Relaxed structures: GaAs/In0.125Ga0.875As0.0625P0.9375 on GaAs(001)

Each layer is strained to the substrate's lattice, and an alloy is one quasirandom cell.

Bulk In0.125Ga0.875As0.0625P0.9375, strained in its (001) plane (1 As, 14 Ga, 2 In and 15 P atoms), relaxed in r2SCAN+rVV10:
32
Lattice="7.9917 0 0 0 7.9917 0 0 0 10.7378" pbc="T T T"
Ga 0.014 4.008 0.69
Ga 3.984 4.007 0.696
Ga 4.02 7.975 0.667
Ga 7.967 7.977 0.659
P 5.995 0.002 2.012
P 2.011 4.008 2.011
P 5.982 3.995 1.988
As 1.996 7.98 2.043
Ga 5.98 2.018 3.332
Ga 5.978 5.976 3.325
Ga 2.011 2.06 3.372
Ga 2.01 5.932 3.367
P 7.983 2.099 4.633
P 0.002 5.895 4.605
P 4.003 2.005 4.708
P 3.988 5.987 4.681
Ga 0.007 4.015 6.02
Ga 3.99 4.013 6.024
In 0.02 7.978 6.019
Ga 3.979 7.974 6.022
P 5.995 4.091 7.301
P 1.999 3.998 7.382
P 5.898 7.894 7.381
P 2.094 0.003 7.464
In 5.98 2.021 8.733
Ga 2.014 5.981 8.748
Ga 5.975 5.969 8.735
Ga 2.017 2.015 8.754
P 0.087 2.003 10.133
P 4.002 5.971 10.084
P 7.984 5.987 10.056
P 3.911 2.013 10.161

A superlattice of the two layers (26 As, 46 Ga, 2 In and 22 P atoms), relaxed in r2SCAN:
96
Lattice="7.9917 0 0 0 7.9917 0 0 0 33.0602" pbc="T T T"
Ga 4.001 0.003 0.68
Ga 7.988 0.003 0.693
Ga 4.012 3.992 0.697
Ga 7.976 3.992 0.695
As 2.001 0.001 2.096
As 5.992 0.003 2.107
As 1.998 3.994 2.096
As 5.994 3.992 2.125
Ga 1.998 1.999 3.514
Ga 5.993 1.995 3.529
Ga 1.998 5.992 3.511
Ga 5.993 5.996 3.523
As 0.004 1.996 4.937
As 3.992 1.997 4.938
As 0.003 5.996 4.934
As 3.993 5.995 4.935
Ga 0.002 0 6.354
Ga 3.994 0 6.353
Ga 0.001 3.996 6.351
Ga 3.994 3.996 6.351
As 1.998 0 7.768
As 5.993 0 7.767
As 1.998 3.996 7.767
As 5.993 3.996 7.766
Ga 1.998 1.998 9.182
Ga 5.993 1.998 9.183
Ga 1.998 5.994 9.182
Ga 5.993 5.993 9.183
As 0.001 1.998 10.596
As 3.993 1.998 10.599
As 0.001 5.994 10.596
As 3.993 5.995 10.598
Ga 0.001 0 12.011
Ga 3.994 0 12.016
Ga 0.004 3.997 12.01
Ga 3.99 3.997 12.013
As 1.994 0 13.434
As 5.996 0 13.426
As 1.996 3.998 13.439
As 5.994 3.998 13.414
Ga 5.995 2.006 14.83
Ga 5.995 5.988 14.835
Ga 1.994 1.995 14.855
Ga 1.994 5.999 14.858
As 4.008 1.998 16.247
As 7.977 2.004 16.261
As 4.006 5.996 16.255
As 7.979 5.989 16.269
Ga 4.045 0.006 17.665
Ga 7.939 0.005 17.671
Ga 4.001 3.992 17.661
Ga 7.984 3.992 17.692
As 1.998 0.012 19.02
P 5.99 0.005 19.043
P 2.018 3.986 18.98
P 5.971 3.993 18.999
Ga 2.014 5.932 20.334
Ga 5.974 5.972 20.339
Ga 5.974 2.022 20.354
Ga 2.014 2.062 20.377
P 7.987 2.102 21.643
P 0.012 5.894 21.599
P 3.997 2.006 21.725
P 3.976 5.985 21.682
Ga 0.012 4.019 23.028
Ga 3.985 4.016 23.035
In 0.024 7.975 23.028
Ga 3.975 7.97 23.034
P 5.995 4.093 24.31
P 2 3.998 24.397
P 5.897 7.891 24.394
P 2.095 0.002 24.484
Ga 2.021 2.018 25.775
In 5.978 2.024 25.752
Ga 2.018 5.977 25.767
Ga 5.973 5.965 25.751
P 4.002 5.962 27.109
P 7.985 5.983 27.069
P 0.09 2.005 27.152
P 3.91 2.022 27.194
Ga 0.018 4.011 28.449
Ga 4.019 7.971 28.422
Ga 7.971 7.972 28.409
Ga 3.983 4.011 28.489
P 1.991 4.016 29.806
P 6.005 3.998 29.769
As 1.995 7.967 29.799
P 5.998 7.989 29.753
Ga 1.994 2.04 31.132
Ga 6 1.998 31.085
Ga 6.001 5.994 31.093
Ga 1.994 5.948 31.172
P 4.008 2.005 32.424
P 7.982 2 32.434
P 4.015 5.985 32.441
P 7.975 5.991 32.451
